Relaxed structures: amorphous SiO2/HfO2 with an oxide layer of 50% Nd and 50% Sm

Each slab has the added oxide between SiO2 below and HfO2 above. Learned potentials melted, quenched and relaxed it. DFT then relaxed only its middle, for up to 12 steps.

A slab (Hf24Nd4O108Si24Sm4), relaxed in r2SCAN:
164
Lattice="10.5 0 0 0 10.5 0 0 0 29" pbc="T T F"
O 5.556 5.339 5.131
O 2.915 6.08 5.158
O 3.831 10.454 5.171
O 4.749 7.971 5.252
O 6.627 9.704 5.275
O 1.243 9.675 5.406
Si 4.431 6.442 5.637
O 7.293 3.114 5.683
O 9.223 9.119 5.673
Si 5.069 9.499 5.71
O 1.045 4.351 5.792
O 0.517 7.113 5.79
Si 2.395 0.167 5.969
O 1.891 1.73 6.024
Si 1.555 5.878 6.048
O 9.864 2.401 6.095
Si 6.113 4.17 6.13
Si 0.204 8.68 6.182
Si 7.862 9.688 6.351
Si 0.844 2.901 6.528
O 4.822 3.277 6.602
Si 8.362 2.306 6.661
O 8.015 0.734 6.84
O 4.457 6.346 7.251
O 5.171 9.845 7.31
O 6.718 4.893 7.469
O 2.683 10.059 7.456
O 1.917 5.953 7.629
O 7.599 8.615 7.566
O 0.293 8.938 7.789
O 8.348 3.036 8.132
O 0.941 3.118 8.142
Si 4.509 2.993 8.182
Si 3.371 5.82 8.314
Si 4.021 10.445 8.291
O 3.85 1.557 8.381
Si 7.117 3.914 8.712
O 3.652 4.265 8.731
O 5.858 2.982 9.074
Si 7.764 8.736 9.207
Si 0.21 8.513 9.31
O 0.221 6.895 9.361
Si 0.672 2.852 9.714
O 3.321 6.668 9.683
O 9.263 9.04 9.738
O 3.917 9.807 9.764
O 6.917 9.971 9.841
O 7.396 7.297 9.863
O 9.849 1.97 10.077
O 7.513 4.708 10.062
O 1.382 9.143 10.203
O 0.463 4.354 10.25
O 1.927 2.138 10.409
Si 0.262 5.879 10.595
Si 7.781 6.111 10.905
Si 2.805 9.472 10.903
O 7.245 1.932 11.12
Si 7.057 0.228 11.298
Si 3.101 6.586 11.31
Si 8.905 1.797 11.388
O 9.361 6.083 11.385
O 1.466 6.329 11.603
O 8.678 0.216 11.799
O 3.27 8.169 11.795
Si 2.542 1.802 11.902
O 2.606 0.135 12
O 4.018 2.328 12.047
O 3.992 5.537 12.023
Nd 5.584 3.942 12.193
O 6.891 6.092 12.208
O 5.94 10.248 12.297
O 9.418 2.823 12.503
O 1.474 2.328 12.99
O 9.075 8.086 13.623
Si 0.039 2.615 13.73
Sm 0.221 6.691 13.829
Sm 6.904 7.91 13.819
O 5.805 3.197 14.211
O 0.815 9.032 14.347
Sm 5.854 0.946 14.393
Sm 3.017 8.9 14.433
O 7.492 9.978 14.384
O 10.051 1.296 14.495
O 0.115 3.985 14.574
Hf 9.489 9.866 14.643
O 2.185 6.804 14.836
O 4.926 7.612 14.808
O 4.026 0.23 15.494
O 10.139 6.478 15.914
O 8.069 4.431 15.988
O 7.277 7.428 16.093
O 7.145 1.522 16.189
Nd 6.111 3.664 16.476
Hf 9.893 4.363 16.536
Hf 5.256 7.328 16.724
O 3.231 8.506 16.733
O 9.096 9.793 16.653
Hf 1.867 6.867 16.792
O 3.713 5.945 17.146
Hf 8.968 7.586 17.261
O 10.057 2.442 17.438
Hf 8.469 1.137 17.524
O 1.167 5.044 17.452
Hf 3.972 10.404 17.489
O 0.467 8.203 17.676
O 5.522 9.107 17.708
O 4.743 1.803 17.82
O 5.93 5.625 17.901
O 9.331 5.684 18.192
O 7.409 2.925 18.508
O 2.322 10.464 18.601
O 7.793 7.76 18.914
O 7.394 0.324 19.041
O 2.352 6.959 19.146
Nd 1.221 2.158 19.232
Hf 3.981 5.589 19.162
Hf 5.925 1.946 19.445
Hf 0.746 5.528 19.438
Hf 1.064 8.994 19.444
O 2.492 4.261 19.514
Nd 7.492 5.217 19.501
Hf 6.411 9.029 19.537
O 10.465 0.124 19.865
O 5.204 3.859 19.94
O 5.109 7.27 19.942
O 5.004 0.138 19.957
O 10.248 3.839 20.007
O 10.399 7.326 20.063
O 1.093 2.017 21.606
O 6.343 2.017 21.604
O 1.094 5.517 21.608
O 6.344 5.518 21.606
O 1.097 9.012 21.611
O 6.345 9.015 21.607
O 3.817 2.025 21.8
O 9.066 2.016 21.798
O 3.815 5.527 21.802
O 9.067 5.52 21.802
O 3.817 9.022 21.801
O 9.068 9.016 21.801
Hf 4.932 0.273 22.087
Hf 10.182 0.267 22.089
Hf 4.931 3.775 22.088
Hf 10.182 3.768 22.089
Hf 4.934 7.274 22.09
Hf 10.186 7.268 22.093
Hf 2.346 2.023 23.19
Hf 7.594 2.016 23.188
Hf 2.346 5.524 23.194
Hf 7.597 5.517 23.191
Hf 2.349 9.021 23.195
Hf 7.597 9.016 23.191
O 1.051 0.273 23.563
O 3.492 0.274 23.613
O 6.299 0.271 23.562
O 8.742 0.267 23.613
O 1.05 3.773 23.564
O 3.493 3.775 23.614
O 6.3 3.771 23.562
O 8.742 3.765 23.612
O 1.055 7.268 23.569
O 3.498 7.275 23.621
O 6.305 7.269 23.564
O 8.746 7.269 23.619

A slab (Hf24Nd4O108Si24Sm4), relaxed in r2SCAN:
164
Lattice="10.5 0 0 0 10.5 0 0 0 29" pbc="T T F"
O 7.792 6.409 5.189
O 9.318 0.576 5.302
O 6.5 4.325 5.342
O 5.131 6.697 5.297
O 0.735 9.336 5.326
O 4.4 3.028 5.379
O 9.634 3.344 5.473
O 7.236 1.981 5.627
O 1.735 3.892 5.564
O 2.828 7.731 5.586
O 10.344 5.91 5.68
Si 6.416 5.857 5.763
Si 5.953 2.95 5.944
O 9.013 8.357 5.942
Si 8.843 1.992 5.963
Si 9.833 9.723 6.039
Si 0.259 4.372 6.083
Si 9.035 6.769 6.144
Si 2.049 9.017 6.184
Si 3.193 3.701 6.292
O 2.794 10.474 6.291
Si 3.943 6.858 6.399
O 3.531 5.275 6.773
O 3.059 2.506 7.414
O 6.294 5.914 7.393
O 9.304 1.963 7.531
O 5.747 2.725 7.533
Si 2.815 0.906 7.644
O 4.352 7.884 7.636
O 9.842 10.011 7.639
O 0.318 4.396 7.71
O 8.743 6.346 7.717
O 1.593 8.544 7.666
O 1.346 0.961 8.335
Si 10.226 0.905 8.366
O 3.918 0.04 8.529
Si 7.461 5.685 8.495
O 7.516 4.09 8.812
Si 4.43 9.001 8.822
Si 6.437 2.831 8.972
O 1.536 6.446 9.028
Si 0.733 5.051 9.172
Si 1.8 8.03 9.172
O 5.943 9.282 9.327
O 6.929 1.345 9.413
O 6.988 6.542 9.726
O 3.291 8.334 9.802
O 9.806 0.989 9.907
O 1.747 3.991 9.859
O 5.303 3.193 10.06
O 0.793 8.793 10.168
Si 6.428 0.033 10.293
O 10.138 5.426 10.419
O 7.817 10.097 11.087
Si 9.137 0.592 11.326
Si 6.791 6.443 11.307
O 5.293 0.241 11.376
Si 2.351 4.124 11.368
O 3.859 4.811 11.425
Si 5.155 3.83 11.541
O 6.464 4.834 11.657
Si 0.813 9.027 11.792
O 5.604 7.366 11.857
Si 0.072 5.992 11.952
O 8.769 1.907 12.144
O 2.32 2.703 12.085
O 1.647 5.452 12.063
O 8.157 6.766 12.067
O 10.154 10.11 12.142
O 0.289 7.562 12.344
O 2.245 9.433 12.386
Sm 3.588 0.937 12.57
O 5.133 2.855 12.804
Sm 8.209 3.887 12.846
Nd 3.552 7.129 13.082
O 9.914 5.223 13.23
Nd 7.071 8.582 13.263
O 4.862 8.663 14.255
O 6.878 0.073 14.361
O 4.706 5.758 14.523
O 7.341 3.198 14.668
O 3.789 1.065 14.794
O 7.537 6.902 14.826
O 1.924 7.272 14.812
Nd 5.027 3.475 15.306
Sm 9.79 6.512 15.284
O 9.611 0.587 15.435
Hf 7.777 1.472 15.455
Hf 5.226 10.147 15.624
Hf 5.856 6.659 15.991
O 9.629 4.601 16.213
O 1.115 9.696 16.206
O 9.138 8.588 16.309
O 6.002 1.374 16.464
Hf 2.305 8.037 16.498
Si 10.04 9.952 16.486
Sm 2.335 1.166 16.578
O 5.983 4.902 16.684
O 6.353 8.79 16.668
O 3.711 9.782 16.969
O 3.591 2.937 17.228
O 3.969 7.055 17.202
O 8.327 1.918 17.331
O 0.743 7.059 17.302
O 0.543 2.277 17.674
Hf 9.445 3.566 17.81
O 7.301 6.824 17.91
Hf 7.916 8.746 18.026
O 9.726 10.219 18.112
O 7.46 3.767 18.626
O 2.121 0.148 18.758
O 6.866 10.275 18.858
O 2.435 5.171 19.044
Hf 7.262 1.725 19.063
Hf 3.634 3.546 19.073
O 9.533 5.136 19.137
Hf 0.355 6.633 19.216
Hf 3.851 6.642 19.19
Hf 0.488 1.065 19.258
Hf 7.196 5.511 19.341
Nd 4.349 10.174 19.301
O 5.184 5.097 19.434
O 9.209 7.808 19.589
O 5.352 2.237 19.655
O 2.135 7.74 19.705
O 9.164 2.191 19.763
O 2.072 2.518 19.816
O 5.263 8.013 19.756
O 0.311 1.183 21.37
O 3.808 1.184 21.37
O 7.309 1.185 21.372
O 0.311 6.434 21.362
O 3.811 6.435 21.362
O 7.312 6.435 21.364
O 0.311 3.71 21.56
O 3.808 3.71 21.557
O 7.31 3.711 21.56
O 0.31 8.961 21.56
O 3.816 8.963 21.559
O 7.314 8.964 21.556
Hf 5.558 2.595 21.849
Hf 2.063 7.847 21.843
Hf 5.564 7.847 21.843
Hf 9.061 7.846 21.846
Hf 2.059 2.592 21.852
Hf 9.059 2.595 21.851
Hf 0.312 5.182 22.947
Hf 3.81 5.183 22.945
Hf 7.311 5.183 22.947
Hf 0.311 10.43 22.954
Hf 3.813 10.43 22.953
Hf 7.313 10.431 22.953
O 2.059 1.223 23.328
O 5.556 1.227 23.326
O 9.063 1.225 23.326
O 2.059 6.475 23.315
O 5.561 6.478 23.317
O 9.064 6.476 23.319
O 2.061 4.033 23.377
O 5.559 4.037 23.372
O 9.06 4.035 23.375
O 2.064 9.281 23.373
O 5.566 9.284 23.375
O 9.059 9.282 23.378

A slab (Hf24Nd4O108Si24Sm4), relaxed in r2SCAN:
164
Lattice="10.5 0 0 0 10.5 0 0 0 29" pbc="T T F"
O 3.676 7.601 5.047
O 3.082 10.198 5.181
O 2.122 2.226 5.343
O 2.661 4.949 5.337
O 5.307 5.463 5.262
O 0.123 4.007 5.539
Si 3.829 6.07 5.644
O 5.762 9.239 5.554
Si 4.127 9.036 5.726
O 0.396 0.261 5.771
O 7.866 4.524 5.796
O 7.292 7.121 5.787
Si 1.979 0.696 5.919
O 8.884 2.026 5.897
Si 1.704 3.715 5.9
O 8.358 9.813 5.851
Si 6.698 5.622 6.143
Si 9.169 3.607 6.221
Si 7.172 8.71 6.22
Si 9.377 0.523 6.349
O 3.804 6.419 7.227
O 4.008 9.13 7.342
O 2.336 0.606 7.514
O 1.901 3.538 7.503
O 6.119 5.39 7.695
O 9.402 3.874 7.806
O 7.287 8.563 7.853
O 9.405 0.626 7.976
O 8.967 6.445 8.09
Si 3.455 10.267 8.338
Si 4.685 5.792 8.418
Si 9.754 5.168 8.711
O 0.86 5.498 8.763
Si 8.414 7.812 8.764
O 4.608 0.813 8.861
Si 2.051 4.344 8.908
O 3.639 4.685 9.021
O 9.573 8.834 9.203
Si 9.646 10.458 9.412
O 2.918 9.45 9.631
O 4.962 6.754 9.707
O 0.536 0.289 10.139
O 7.599 7.324 10.055
O 9.167 4.825 10.157
O 1.733 3.59 10.324
Si 5.194 0.936 10.375
O 8.562 0.533 10.454
O 6.259 10.223 10.607
O 5.588 2.411 10.76
Si 3.201 9.562 11.221
Si 4.764 6.84 11.33
O 4.035 0.448 11.475
Si 7.676 7.434 11.629
Si 7.557 10.456 11.578
Si 9.175 5.009 11.736
O 4.005 8.242 11.724
Si 0.661 0.321 11.782
Si 1.296 3.405 11.889
O 4.172 5.559 12.001
O 0.944 1.868 12.128
O 8.977 6.591 12.142
O 7.939 8.927 12.142
O 1.88 9.779 12.094
O 6.211 7.019 12.196
O 7.838 4.335 12.347
O 0.054 4.4 12.305
Sm 4.667 3.409 12.482
O 9.945 10.366 12.666
O 7.163 0.7 12.918
O 2.422 3.694 13.004
Si 7.594 4.33 13.963
O 5.975 4.384 14.213
O 4.554 1.99 14.284
Nd 9.29 9.103 14.328
Nd 5.584 0.02 14.393
O 8.495 3.102 14.492
O 8.034 5.736 14.682
O 0.839 8.25 14.723
Sm 5.268 6.953 14.941
O 2.964 6.198 14.98
Sm 1.932 4.031 15.234
O 6.982 8.655 15.332
Si 1.645 7.074 15.453
O 4.157 8.843 15.509
O 0.531 5.83 15.576
O 9.805 0.255 15.892
O 6.951 1.158 15.909
Sm 5.504 2.954 16.04
Hf 8.765 1.949 16.144
Hf 9.182 5.464 16.297
O 10.417 3.505 16.464
O 3.371 3.288 16.7
O 7.612 3.767 16.797
O 8.996 7.427 16.763
O 1.969 7.63 16.954
O 5.48 7.216 17.192
Hf 7.171 8.537 17.387
Hf 3.764 8.658 17.479
Nd 0.207 9.108 17.643
O 2.359 10.061 18.041
O 5.498 9.685 18.131
O 8.516 9.885 18.145
O 5.499 2.118 18.235
O 1.854 4.839 18.24
O 5.387 4.535 18.33
O 9.127 5.031 18.306
O 9.103 2.174 18.41
Hf 0.223 3.593 18.505
Hf 3.628 3.428 18.703
Hf 7.119 3.464 18.779
O 1.599 2.256 18.869
O 7.544 7.353 19.113
O 3.374 7.373 19.156
O 0.216 7.305 19.468
Nd 5.437 6.413 19.607
Hf 5.465 0.623 19.72
Hf 2.182 0.564 19.799
Hf 8.705 0.562 19.768
Hf 1.927 6.155 19.755
Hf 9.021 6.271 19.87
O 3.78 1.889 19.998
O 0.187 10.328 20.021
O 7.172 1.917 20.065
O 0.174 4.712 20.295
O 3.543 4.817 20.263
O 7.341 4.834 20.265
O 3.801 9.92 20.329
O 7.129 9.932 20.352
O 1.951 0.685 21.927
O 5.451 0.688 21.921
O 8.942 0.687 21.923
O 1.953 5.937 21.931
O 5.455 5.939 21.933
O 8.944 5.938 21.935
O 1.956 3.408 22.12
O 5.452 3.411 22.125
O 8.95 3.411 22.123
O 1.954 8.658 22.123
O 5.457 8.657 22.126
O 8.953 8.657 22.123
Hf 0.204 4.524 22.412
Hf 3.704 4.524 22.414
Hf 7.202 4.527 22.417
Hf 0.203 9.772 22.408
Hf 3.706 9.771 22.407
Hf 7.204 9.773 22.407
Hf 1.953 1.935 23.51
Hf 5.452 1.933 23.51
Hf 8.95 1.937 23.509
Hf 1.954 7.187 23.515
Hf 5.455 7.186 23.519
Hf 8.953 7.188 23.519
O 0.196 0.64 23.879
O 3.705 0.637 23.88
O 7.198 0.64 23.881
O 0.204 3.081 23.932
O 3.701 3.08 23.939
O 7.201 3.082 23.939
O 0.205 5.89 23.887
O 3.704 5.89 23.889
O 7.201 5.891 23.897
O 0.204 8.333 23.937
O 3.704 8.332 23.937
O 7.206 8.335 23.941

A slab (Hf24Nd4O108Si24Sm4), relaxed in r2SCAN:
164
Lattice="10.5 0 0 0 10.5 0 0 0 29" pbc="T T F"
O 2.317 4.683 5.045
O 4.77 3.497 5.239
O 10.159 4.002 5.208
O 4.715 6.122 5.316
O 7.372 3.883 5.598
Si 3.841 4.795 5.638
O 1.594 2.268 5.819
Si 1.159 3.825 5.834
O 6.919 7.622 5.85
O 6.469 1.469 6.071
Si 6.066 3.047 6.122
O 2.811 0.039 6.191
Si 8.874 3.632 6.159
O 8.157 9.908 6.192
Si 5.41 7.195 6.326
O 4.389 8.449 6.394
O 8.982 2.022 6.453
O 9.612 7.793 6.606
Si 7.846 0.887 6.748
Si 8.081 8.376 6.733
Si 2.26 1.358 6.968
Si 3.17 9.232 7.085
O 3.602 4.779 7.237
O 1.856 8.238 7.251
O 1.033 4.197 7.421
O 8.996 4.578 7.482
O 5.712 3.369 7.694
Si 0.318 7.854 7.727
O 3.384 2.216 7.78
O 5.585 6.609 7.841
O 1.217 0.791 8.071
Si 4.162 3.597 8.179
O 7.768 0.681 8.334
Si 10.361 4.846 8.335
O 7.567 8.204 8.293
O 0.245 6.421 8.501
O 3.718 9.927 8.461
O 10.392 9.069 8.703
Si 6.412 7.343 9.058
Si 0.486 10.496 9.251
O 5.565 0.799 9.712
O 9.964 1.207 9.749
O 10.062 3.98 9.666
O 5.5 8.499 9.713
Si 7.172 0.918 9.803
O 4.063 3.856 9.757
Si 4.662 9.873 9.816
O 6.914 6.284 10.149
Si 9.498 2.599 10.332
O 7.831 2.417 10.385
O 1.38 10.161 10.485
O 7.546 10.299 10.897
Si 3.73 3.521 11.306
O 4.058 9.85 11.295
O 2.183 4.083 11.511
O 3.695 2.007 11.844
O 10.037 3.018 11.843
Nd 7.126 4.905 11.869
O 4.988 4.108 12.191
Sm 2.318 0.141 12.276
Si 8.098 9.99 12.389
O 9.564 0.135 12.455
Si 0.926 3.753 12.467
O 7.928 8.401 12.694
Nd 5.499 1.942 13.4
O 1.308 2.386 13.365
O 0.527 4.91 13.439
O 7.183 0.308 13.546
O 7.47 3.18 13.672
O 7.798 5.944 13.763
Sm 9.374 1.735 13.983
Si 8.252 7.472 14.014
O 1.481 9.387 14.037
O 9.94 7.612 14.108
O 3.127 1.127 14.674
Si 0.077 9.011 14.753
Si 2.001 2.275 14.872
O 9.509 10.154 15.017
O 2.799 3.694 15.2
Nd 0.935 6.083 15.353
O 7.655 8.044 15.367
O 5.303 2.565 15.606
O 0.74 1.89 15.786
Sm 7.577 4.17 15.809
Sm 7.326 10.095 15.957
O 8.458 1.981 16.084
Si 4.19 3.624 16.136
Nd 2.785 9.825 16.122
O 4.942 5.048 16.245
O 9.742 5.169 16.176
O 0.648 8.432 16.185
O 4.985 9.204 16.285
Hf 9.857 1.927 17.594
O 3.64 3.16 17.607
O 9.068 10.355 17.769
O 8.763 3.718 17.875
O 1.175 6.697 17.924
O 1.247 10.357 17.927
O 3.833 7.118 17.961
O 3.848 0.167 18.059
O 6.41 0.154 18.064
O 0.798 3.461 18.07
O 6.189 3.573 18.096
O 6.366 7.071 18.1
O 9.142 7.077 18.092
Hf 10.155 5.259 18.346
Hf 5.082 5.488 18.308
Hf 5.045 8.784 18.304
Hf 10.343 8.754 18.255
Hf 5.06 1.781 18.48
O 8.829 1.809 19.434
Hf 2.213 3.436 19.537
O 3.515 5.136 19.527
Hf 2.425 6.968 19.503
Hf 7.799 0.04 19.574
Hf 2.403 0.088 19.58
Hf 7.625 3.566 19.586
Hf 7.749 7.1 19.601
O 3.533 8.802 19.726
O 3.619 1.89 19.842
O 8.888 8.85 19.809
O 8.789 5.274 19.861
O 1.026 8.665 19.93
O 1.105 1.718 20.043
O 1.023 5.228 20.027
O 6.274 5.308 20.015
O 6.34 8.834 19.989
O 6.338 1.794 20.058
O 2.205 0.018 21.68
O 7.457 0.011 21.688
O 2.203 3.52 21.685
O 7.454 3.517 21.688
O 2.199 7.027 21.683
O 7.451 7.016 21.687
O 4.931 0.018 21.881
O 10.18 0.019 21.875
O 4.931 3.518 21.882
O 10.178 3.52 21.876
O 4.926 7.018 21.879
O 10.175 7.021 21.876
Hf 0.796 1.769 22.166
Hf 6.046 1.767 22.174
Hf 0.792 5.272 22.167
Hf 6.043 5.27 22.173
Hf 0.795 8.77 22.165
Hf 6.044 8.768 22.172
Hf 3.459 0.017 23.266
Hf 8.713 0.015 23.268
Hf 3.459 3.517 23.269
Hf 8.711 3.517 23.269
Hf 3.456 7.02 23.267
Hf 8.709 7.018 23.269
O 2.167 1.771 23.637
O 7.42 1.77 23.643
O 2.163 5.274 23.638
O 7.417 5.27 23.642
O 2.166 8.774 23.638
O 7.417 8.767 23.645
O 4.607 1.767 23.695
O 9.86 1.767 23.689
O 4.604 5.269 23.695
O 9.857 5.269 23.692
O 4.607 8.766 23.694
O 9.859 8.768 23.692

A slab (Hf24Nd4O108Si24Sm4), relaxed in r2SCAN:
164
Lattice="10.5 0 0 0 10.5 0 0 0 30" pbc="T T F"
O 1.498 8.148 5.452
O 4.139 8.991 5.582
O 9.318 9.075 5.554
O 6.758 9.815 5.822
O 3.448 6.298 5.872
Si 2.994 7.885 6.055
Si 0.307 8.926 6.244
O 0.81 10.486 6.347
Si 5.265 9.789 6.508
Si 8.231 9.89 6.48
O 5.073 0.924 6.683
O 8.931 0.849 6.872
O 4.364 3.748 6.913
O 0.397 2.699 7.125
Si 3.603 5.219 7.133
Si 0.012 1.104 7.235
Si 4.455 2.186 7.52
O 2.082 4.79 7.564
O 2.952 1.601 7.718
O 2.825 8.132 7.663
O 10.45 8.149 7.662
O 5.263 8.869 7.886
O 8.076 9.159 7.913
Si 1.056 3.74 8.233
O 4.382 6.175 8.241
O 8.307 6.559 8.333
Si 4.171 7.804 8.522
Si 9.045 8.014 8.491
O 0.596 0.721 8.733
O 5.297 2.321 8.919
O 6.665 4.502 9.034
O 10.365 4.466 9.04
Si 2.056 1.378 9.051
O 1.803 2.933 9.46
Si 7.672 5.673 9.58
Si 5.764 3.495 9.974
O 9.381 8.424 9.993
O 4.084 8.068 10.08
O 2.813 0.535 10.179
O 9.605 2.219 10.542
Si 9.857 3.773 10.464
O 8.565 4.719 10.488
O 1.466 7.919 10.575
O 4.666 4.47 10.776
O 7.132 6.686 10.79
O 6.471 2.639 11.157
Si 2.938 7.981 11.208
Si 10.461 8.159 11.166
Si 3.12 0.403 11.766
O 9.997 6.744 11.765
O 0.035 4.214 11.933
O 3.24 6.607 12.042
Sm 9.24 0.741 12.142
O 4.551 1.02 12.105
Si 4.3 5.283 12.15
O 3.093 9.31 12.122
O 10.376 9.383 12.156
Si 6.008 1.703 12.436
Si 7.149 6.378 12.411
O 1.972 1.235 12.549
O 7.04 0.442 12.585
Si 9.732 5.425 12.637
O 5.597 6.143 12.748
O 8.108 5.146 12.823
O 3.692 4.514 13.38
O 7.75 7.525 13.521
O 5.95 2.521 13.791
Si 1.362 1.47 14.035
O 10.297 1.116 14.083
O 10.046 5.937 14.15
O 1.508 3.033 14.464
Nd 6.372 9.519 14.557
Sm 3.39 6.702 14.698
Si 8.891 7.022 14.723
O 4.178 8.808 14.726
O 2.074 0.475 15.103
Nd 4.519 3.282 15.342
O 9.873 8.172 15.297
O 8.118 -0.001 15.539
O 4.893 5.529 15.622
O 1.923 5.333 15.717
O 5.082 0.619 15.884
Si 1.293 3.856 15.86
O 8.197 6.338 15.974
Hf 3.478 9.928 16.215
Nd 10.307 10.306 16.201
O 10.339 4.122 16.508
O 2.4 8.085 16.691
O 2.327 3.002 16.825
Sm 0.39 6.642 16.826
O 6.101 8.441 16.782
Sm 7.109 1.232 17.037
O 6.062 3.227 17.107
Nd 6.27 6.076 17.231
O 10.096 1.763 17.616
O 1.802 0.089 17.709
O 0.189 8.609 18.246
O 4.013 9.691 18.279
Hf 1.637 1.991 18.374
Hf 9.435 3.633 18.392
O 9.975 5.686 18.592
O 7.871 9.963 18.603
O 4.499 4.695 18.692
O 7.518 4.704 18.735
Hf 5.93 8.973 18.666
O 5.797 0.738 18.791
Hf 2.281 8.748 18.833
O 7.943 2.293 19.126
Hf 5.922 3.355 19.203
O 7.415 7.471 19.218
O 0.673 3.509 19.331
O 4.742 7.406 19.265
O 3.293 2.038 19.433
O 2.032 6.819 19.49
Hf 9.158 8.593 19.498
Hf 3.998 5.821 20.215
Hf 4.261 0.603 20.309
Hf 7.446 0.735 20.343
Hf 0.631 5.499 20.331
Hf 7.883 5.852 20.404
O 2.632 9.745 20.573
O 9.559 7.075 20.722
O 5.822 2.044 20.806
O 9.303 4.455 20.793
O 5.937 4.891 20.768
O 5.944 9.758 20.766
O 9.181 10.033 20.802
O 2.425 4.693 20.863
O 0.647 0.564 22.456
O 4.132 0.557 22.451
O 7.651 0.559 22.456
O 0.648 5.814 22.451
O 4.148 5.81 22.454
O 7.63 5.812 22.456
O 4.141 3.28 22.637
O 7.636 3.286 22.644
O 0.647 8.537 22.643
O 4.145 8.533 22.645
O 0.642 3.291 22.654
O 7.648 8.537 22.653
Hf 2.394 4.404 22.935
Hf 5.887 4.406 22.939
Hf 9.389 4.402 22.936
Hf 5.894 9.648 22.935
Hf 2.395 9.654 22.937
Hf 9.398 9.655 22.942
Hf 0.643 1.818 24.04
Hf 4.139 1.817 24.032
Hf 7.639 1.82 24.034
Hf 0.646 7.07 24.034
Hf 4.144 7.066 24.038
Hf 7.643 7.066 24.04
O 2.39 0.526 24.412
O 5.889 0.526 24.398
O 9.396 0.527 24.414
O 2.396 5.777 24.406
O 5.889 5.774 24.417
O 9.392 5.776 24.402
O 2.396 2.968 24.463
O 5.886 2.966 24.463
O 9.385 2.967 24.462
O 2.394 8.218 24.464
O 5.893 8.216 24.465
O 9.399 8.216 24.466

A slab (Hf24Nd4O108Si24Sm4), relaxed in r2SCAN:
164
Lattice="10.5 0 0 0 10.5 0 0 0 30" pbc="T T F"
O 9.98 6.447 5.44
O 8.835 9.25 5.461
O 1.002 4.284 5.787
O 8.344 1.584 5.868
Si 9.176 7.733 6.079
O 4.013 0.08 6.242
O 3.7 4.014 6.204
O 8.813 4.104 6.182
O 5.351 8.254 6.235
O 2.123 1.965 6.307
Si 10.143 5.045 6.281
O 7.734 7.048 6.271
Si 8.335 0.041 6.39
O 6.27 3.27 6.452
Si 2.203 3.553 6.612
Si 7.845 2.907 6.703
O 1.362 9.98 6.666
O 6.756 10.362 6.729
O 5.545 5.747 6.822
Si 2.582 0.539 6.894
Si 5.262 9.753 6.858
Si 5.084 4.227 7.02
Si 6.294 7.138 6.952
O 10.095 8.07 7.376
O 9.394 0.018 7.645
Si 0.196 9.522 7.731
O 10.331 5.324 7.883
O 1.98 3.914 8.2
O 7.871 2.614 8.318
O 4.989 9.603 8.445
O 2.798 0.661 8.494
O 6.611 7.559 8.499
O 4.756 4.007 8.59
Si 0.583 4.335 8.93
O 10.26 2.956 9.102
O 0.914 9.46 9.18
O 3.435 8.288 9.44
Si 5.231 8.283 9.374
Si 2.596 9.739 9.45
Si 8.722 2.826 9.68
Si 4.312 3.605 10.06
O 3.672 2.168 10.289
O 0.798 5.154 10.323
O 8.411 4.263 10.497
O 3.314 4.745 10.594
O 8.5 1.617 10.662
O 5.788 7.994 10.813
O 2.765 10.31 10.96
O 5.566 3.719 11.116
Si 2.761 1.403 11.404
Si 2.005 5.172 11.388
O 1.251 1.856 11.529
Nd 9.997 0.423 11.776
Si 8.659 4.802 12.008
O 2.392 6.668 11.987
O 9.153 6.324 12.242
O 8.024 9.469 12.218
Si 5.607 4.286 12.601
O 1.616 4.352 12.73
Sm 6.901 7.561 12.681
O 3.562 1.639 12.822
O 9.541 3.653 12.771
O 7.118 4.945 12.813
O 6.045 0.672 12.986
O 4.534 5.435 13.026
O 4.633 8.026 13.108
Si 3.59 6.817 13.162
Si 7.427 10.408 13.416
Nd 0.449 7.394 13.575
O 0.289 9.579 13.625
Si 4.918 1.56 13.732
Si 0.406 3.78 13.685
O 8.605 0.939 13.79
O 5.546 3.161 13.828
O 2.72 7.13 14.476
O 6.918 9.255 14.478
O 0.803 2.556 14.629
O 0.026 5.1 14.564
O 6.396 6.8 15.109
O 4.532 1.075 15.202
Sm 10.314 0.461 15.324
Nd 4.681 8.792 15.299
Sm 6.624 4.639 15.496
O 9.819 7.221 15.569
Si 10.172 5.698 16.076
Nd 2.99 2.591 16.445
O 1.735 0.278 16.466
O 8.734 4.993 16.544
Sm 7.811 7.92 16.619
O 4.75 4.343 16.677
O 8.798 9.933 16.743
O 1.058 5.401 16.841
O 5.697 9.046 17.287
O 3.698 1.225 18.209
O 9.579 6.788 18.21
O 9.997 1.363 18.31
O 6.827 3.796 18.279
O 6.708 6.375 18.269
Hf 1.523 0.276 18.415
O 1.597 2.35 18.378
O 3.419 6.447 18.404
O 6.75 0.903 18.501
O 3.225 3.977 18.452
Hf 5.019 4.893 18.522
Hf 8.617 0.014 18.64
Hf 8.434 4.99 18.736
Hf 4.998 10.296 18.745
O 10.288 4.29 18.795
Hf 1.638 5.142 18.756
O 2.972 9.325 18.91
O 0.069 9.43 19.118
O 8.087 8.707 19.457
Hf 3.17 2.481 19.944
Hf 10.416 2.6 19.935
Hf 3.375 7.669 19.919
Hf 9.995 7.715 19.86
Hf 6.763 2.379 19.958
Hf 6.65 7.442 20.028
O 5.032 3.531 20.055
O 1.399 6.741 20.141
O 5.155 8.766 20.084
O 8.461 3.505 20.184
O 1.541 1.065 20.449
O 1.617 3.825 20.444
O 5.006 6.194 20.384
O 8.406 6.276 20.448
O 4.973 1.01 20.463
O 8.462 0.992 20.478
O 3.222 2.191 22.079
O 6.726 2.196 22.082
O 10.223 2.192 22.076
O 3.237 7.445 22.087
O 6.732 7.446 22.092
O 10.228 7.442 22.088
O 3.228 4.922 22.274
O 6.728 4.922 22.281
O 10.228 4.921 22.275
O 3.228 10.169 22.277
O 6.728 10.172 22.283
O 10.228 10.168 22.27
Hf 1.477 0.786 22.561
Hf 4.977 0.787 22.568
Hf 8.479 0.787 22.564
Hf 1.479 6.037 22.569
Hf 4.979 6.038 22.573
Hf 8.479 6.041 22.574
Hf 3.224 3.451 23.661
Hf 6.726 3.452 23.666
Hf 10.226 3.451 23.659
Hf 3.229 8.703 23.668
Hf 6.729 8.704 23.673
Hf 10.23 8.705 23.666
O 1.475 2.162 24.029
O 4.975 2.162 24.035
O 8.477 2.163 24.033
O 1.481 7.413 24.038
O 4.98 7.415 24.043
O 8.48 7.414 24.046
O 1.477 4.601 24.09
O 4.974 4.601 24.096
O 8.479 4.602 24.094
O 1.476 9.855 24.092
O 4.976 9.854 24.097
O 8.483 9.856 24.094
